Relaxed point defects in BiMn2O6 (P-31m)

Each is one defect in a periodic cell, named by the atoms that it adds and removes. Nearby atoms may have rearranged, and its site needn't be the most stable one. Unless it was free, the lattice is the bulk crystal's, which may come from another functional.

One O vacancy (Bi14Mn28O83), relaxed in r2SCAN:
125
Lattice="-2.4707 4.2793 9.4421 7.412 -4.2793 9.4421 17.2947 -4.2793 -18.8843" pbc="T T T"
Bi 17.259 -4.298 -14.169
O 16.363 -2.656 -12.826
Mn 19.775 -5.709 -11.752
Mn 14.843 -2.874 -11.78
Mn 22.256 -7.145 -11.728
O 15.71 -1.593 -10.77
O 15.536 -4.3 -10.719
O 13.252 -2.777 -10.705
Bi 17.292 -4.289 -9.469
O 21.328 -5.798 -8.203
O 14.117 -4.296 -8.209
O 19.043 -4.28 -8.205
O 11.449 -2.769 -8.194
O 16.415 -2.727 -8.227
O 13.853 -1.618 -8.214
O 8.989 -1.532 -8.213
Mn 22.226 -7.112 -7.153
Mn 14.776 -2.857 -7.181
Mn 7.433 -1.421 -7.169
Mn 12.341 -1.445 -7.154
Mn 19.75 -5.712 -7.148
Mn 9.871 -2.859 -7.142
O 15.726 -1.545 -6.25
O 12.962 0 -6.152
O 20.68 -6.931 -6.124
O 18.224 -5.923 -6.126
O 15.438 -4.268 -6.138
O 20.346 -4.28 -6.134
O 13.29 -2.655 -6.109
O 18.259 -2.663 -6.09
O 10.796 -1.63 -6.119
Bi 17.267 -4.366 -4.667
Bi 12.354 -4.277 -4.73
Bi 9.897 0.006 -4.728
O 11.769 -0.036 -3.363
O 18.82 -6.921 -3.301
O 16.352 -5.918 -3.302
O 21.293 -5.925 -3.344
O 14.245 -4.295 -3.32
O 19.187 -4.288 -3.304
O 11.395 -2.662 -3.332
O 16.356 -2.656 -3.337
O 13.874 -1.663 -3.338
O 8.932 -1.608 -3.312
O 6.816 0.011 -3.301
Mn 19.788 -5.706 -2.282
Mn 14.828 -2.86 -2.305
Mn 9.866 -2.84 -2.307
Mn 7.407 -1.421 -2.289
Mn 12.345 -1.444 -2.317
O 13.236 -2.76 -1.252
O 15.709 -1.531 -1.261
O 18.193 -5.806 -1.221
O 15.537 -4.279 -1.237
O 20.548 -4.283 -1.244
O 18.187 -2.755 -1.242
O 8.288 -2.744 -1.235
O 5.812 -1.531 -1.241
O 10.763 -1.533 -1.249
O 3.092 -0.003 -1.171
O 8.11 0.001 -1.224
Bi 12.336 -4.269 -0.015
Bi 17.309 -4.272 0.001
Bi 0.05 -0.006 0.026
Bi 4.932 -0.004 -0.009
Bi 9.888 0.005 -0.007
O 14.1 -4.285 1.237
O 19.054 -4.28 1.236
O 6.53 -2.757 1.226
O 16.401 -2.752 1.227
O 11.477 -2.75 1.242
O 4.031 -1.548 1.225
O 9.01 -1.519 1.242
O 13.941 -1.532 1.227
O 6.69 -0.006 1.238
O 4.019 1.535 1.228
Mn 9.892 -2.851 2.301
Mn 14.817 -2.856 2.283
Mn 7.418 -1.428 2.288
Mn 12.367 -1.423 2.3
Mn 2.502 1.546 2.363
O 2.992 -0.006 3.19
O 0.892 1.539 3.211
O 10.483 -4.287 3.311
O 15.41 -4.288 3.299
O 8.359 -2.645 3.311
O 13.306 -2.635 3.324
O 5.888 -1.642 3.305
O 10.84 -1.635 3.33
O 7.989 -0.005 3.321
O 5.866 1.626 3.31
O 3.427 2.656 3.352
Bi 4.955 -0.007 4.75
Bi 12.309 -4.207 4.779
O 9.288 -4.275 6.117
O 11.425 -2.664 6.147
O 6.468 -2.639 6.101
O 4.016 -1.637 6.128
O 8.947 -1.617 6.071
O 1.908 -0.004 6.098
O 6.78 0.03 6.088
O 4.015 1.628 6.122
O 1.547 2.67 6.115
Mn 9.849 -2.836 7.144
Mn 7.421 -1.41 7.109
Mn 2.472 1.425 7.128
Mn -0.02 2.834 7.128
Mn 14.837 -2.857 7.17
Mn 12.349 -1.425 7.169
O 8.29 -2.687 8.121
O 13.233 -2.748 8.22
O 5.835 -1.52 8.183
O 10.755 -1.52 8.193
O 3.173 -0.004 8.193
O 8.107 0.012 8.173
O 0.879 1.513 8.168
Bi 4.944 -0.019 9.424
O 6.444 -2.664 10.675
O 8.995 -1.556 10.668
O 6.702 0.018 10.676
Mn 7.355 -1.422 11.713
Mn 2.503 1.411 11.715
Mn 0.042 2.723 11.798
O 5.866 -1.616 12.775
Bi 4.938 0.004 14.185
